Relaxed structures from a DFT study of Zr on Rh's site in Rh (Fm-3m)

They can include metastable forms and reference structures, such as a clean host or a free molecule. Learned potentials proposed many of the starting structures, and made any amorphous part.

A periodic cell (Rh215Zr), relaxed in r2SCAN:
216
Lattice="0 11.4064 11.4064 11.4064 0 11.4064 11.4064 11.4064 0" pbc="T T T"
Zr 0 0 0
Rh 1.925 1.925 0
Rh 3.831 3.831 0
Rh 5.703 5.703 0
Rh 7.576 7.576 0
Rh 9.481 9.481 0
Rh 1.925 0 1.925
Rh 0 1.925 1.925
Rh 3.806 1.904 1.904
Rh 1.904 3.806 1.904
Rh 5.706 3.802 1.904
Rh 3.802 5.706 1.904
Rh 7.604 5.7 1.904
Rh 5.7 7.604 1.904
Rh 9.502 7.6 1.904
Rh 7.6 9.502 1.904
Rh 11.406 9.481 1.925
Rh 9.481 11.406 1.925
Rh 3.831 0 3.831
Rh 1.904 1.904 3.806
Rh 5.706 1.904 3.802
Rh 0 3.831 3.831
Rh 3.801 3.801 3.801
Rh 7.604 3.802 3.802
Rh 1.904 5.706 3.802
Rh 5.703 5.703 3.804
Rh 9.502 5.7 3.802
Rh 3.802 7.604 3.802
Rh 7.605 7.605 3.801
Rh 11.406 7.576 3.831
Rh 5.7 9.502 3.802
Rh 9.502 9.502 3.806
Rh 7.576 11.406 3.831
Rh 11.406 11.406 3.793
Rh 5.703 0 5.703
Rh 3.802 1.904 5.706
Rh 7.604 1.904 5.7
Rh 1.904 3.802 5.706
Rh 5.703 3.804 5.703
Rh 9.502 3.802 5.7
Rh 0 5.703 5.703
Rh 3.804 5.703 5.703
Rh 7.603 5.703 5.703
Rh 11.406 5.703 5.703
Rh 1.904 7.604 5.7
Rh 5.703 7.603 5.703
Rh 9.502 7.604 5.706
Rh 13.311 7.604 5.706
Rh 3.802 9.502 5.7
Rh 7.604 9.502 5.706
Rh 11.406 9.506 5.702
Rh 15.208 9.502 5.706
Rh 5.703 11.406 5.703
Rh 9.506 11.406 5.702
Rh 13.307 11.406 5.702
Rh 7.604 13.311 5.706
Rh 11.406 13.307 5.702
Rh 9.502 15.208 5.706
Rh 7.576 0 7.576
Rh 5.7 1.904 7.604
Rh 9.502 1.904 7.6
Rh 3.802 3.802 7.604
Rh 7.605 3.801 7.605
Rh 11.406 3.831 7.576
Rh 1.904 5.7 7.604
Rh 5.703 5.703 7.603
Rh 9.502 5.706 7.604
Rh 13.311 5.706 7.604
Rh 0 7.576 7.576
Rh 3.801 7.605 7.605
Rh 7.604 7.604 7.604
Rh 11.406 7.606 7.606
Rh 15.209 7.604 7.604
Rh 1.904 9.502 7.6
Rh 5.706 9.502 7.604
Rh 9.506 9.506 7.605
Rh 13.307 9.506 7.605
Rh 17.107 9.502 7.604
Rh 3.831 11.406 7.576
Rh 7.606 11.406 7.606
Rh 11.406 11.406 7.605
Rh 15.207 11.406 7.606
Rh 5.706 13.311 7.604
Rh 9.506 13.307 7.605
Rh 13.307 13.307 7.605
Rh 7.604 15.209 7.604
Rh 11.406 15.207 7.606
Rh 9.502 17.107 7.604
Rh 9.481 0 9.481
Rh 7.6 1.904 9.502
Rh 11.406 1.925 9.481
Rh 5.7 3.802 9.502
Rh 9.502 3.806 9.502
Rh 3.802 5.7 9.502
Rh 7.604 5.706 9.502
Rh 11.406 5.702 9.506
Rh 15.208 5.706 9.502
Rh 1.904 7.6 9.502
Rh 5.706 7.604 9.502
Rh 9.506 7.605 9.506
Rh 13.307 7.605 9.506
Rh 17.107 7.604 9.502
Rh 0 9.481 9.481
Rh 3.806 9.502 9.502
Rh 7.605 9.506 9.506
Rh 11.406 9.505 9.505
Rh 15.208 9.506 9.506
Rh 1.925 11.406 9.481
Rh 5.702 11.406 9.506
Rh 9.505 11.406 9.505
Rh 13.307 11.406 9.505
Rh 17.111 11.406 9.506
Rh 7.605 13.307 9.506
Rh 11.406 13.307 9.505
Rh 15.208 13.307 9.506
Rh 5.706 15.208 9.502
Rh 9.506 15.208 9.506
Rh 13.307 15.208 9.506
Rh 7.604 17.107 9.502
Rh 11.406 17.111 9.506
Rh 9.481 1.925 11.406
Rh 7.576 3.831 11.406
Rh 11.406 3.793 11.406
Rh 5.703 5.703 11.406
Rh 9.506 5.702 11.406
Rh 13.307 5.702 11.406
Rh 3.831 7.576 11.406
Rh 7.606 7.606 11.406
Rh 11.406 7.605 11.406
Rh 15.207 7.606 11.406
Rh 1.925 9.481 11.406
Rh 5.702 9.506 11.406
Rh 9.505 9.505 11.406
Rh 13.307 9.505 11.406
Rh 17.111 9.506 11.406
Rh 3.793 11.406 11.406
Rh 7.605 11.406 11.406
Rh 11.406 11.406 11.406
Rh 15.207 11.406 11.406
Rh 19.02 11.406 11.406
Rh 5.702 13.307 11.406
Rh 9.505 13.307 11.406
Rh 13.307 13.307 11.406
Rh 17.111 13.307 11.406
Rh 7.606 15.207 11.406
Rh 11.406 15.207 11.406
Rh 15.207 15.207 11.406
Rh 9.506 17.111 11.406
Rh 13.307 17.111 11.406
Rh 11.406 19.02 11.406
Rh 7.604 5.706 13.311
Rh 11.406 5.702 13.307
Rh 5.706 7.604 13.311
Rh 9.506 7.605 13.307
Rh 13.307 7.605 13.307
Rh 7.605 9.506 13.307
Rh 11.406 9.505 13.307
Rh 15.208 9.506 13.307
Rh 5.702 11.406 13.307
Rh 9.505 11.406 13.307
Rh 13.307 11.406 13.307
Rh 17.111 11.406 13.307
Rh 7.605 13.307 13.307
Rh 11.406 13.307 13.307
Rh 15.208 13.307 13.307
Rh 19.007 13.311 13.311
Rh 9.506 15.208 13.307
Rh 13.307 15.208 13.307
Rh 17.107 15.208 13.311
Rh 20.909 15.212 13.311
Rh 11.406 17.111 13.307
Rh 15.208 17.107 13.311
Rh 13.311 19.007 13.311
Rh 15.212 20.909 13.311
Rh 9.502 5.706 15.208
Rh 7.604 7.604 15.209
Rh 11.406 7.606 15.207
Rh 5.706 9.502 15.208
Rh 9.506 9.506 15.208
Rh 13.307 9.506 15.208
Rh 7.606 11.406 15.207
Rh 11.406 11.406 15.207
Rh 15.207 11.406 15.207
Rh 9.506 13.307 15.208
Rh 13.307 13.307 15.208
Rh 17.107 13.311 15.208
Rh 20.909 13.311 15.212
Rh 11.406 15.207 15.207
Rh 15.209 15.209 15.209
Rh 19.012 15.208 15.208
Rh 13.311 17.107 15.208
Rh 17.11 17.11 15.21
Rh 15.208 19.012 15.208
Rh 13.311 20.909 15.212
Rh 9.502 7.604 17.107
Rh 7.604 9.502 17.107
Rh 11.406 9.506 17.111
Rh 9.506 11.406 17.111
Rh 13.307 11.406 17.111
Rh 11.406 13.307 17.111
Rh 15.208 13.311 17.107
Rh 13.311 15.208 17.107
Rh 17.11 15.21 17.11
Rh 15.21 17.11 17.11
Rh 19.009 17.11 17.11
Rh 17.11 19.009 17.11
Rh 11.406 11.406 19.02
Rh 13.311 13.311 19.007
Rh 15.208 15.208 19.012
Rh 17.11 17.11 19.009
Rh 19.012 19.012 19.012
Rh 20.909 20.909 19.007
Rh 15.212 13.311 20.909
Rh 13.311 15.212 20.909
Rh 20.909 19.007 20.909
Rh 19.007 20.909 20.909
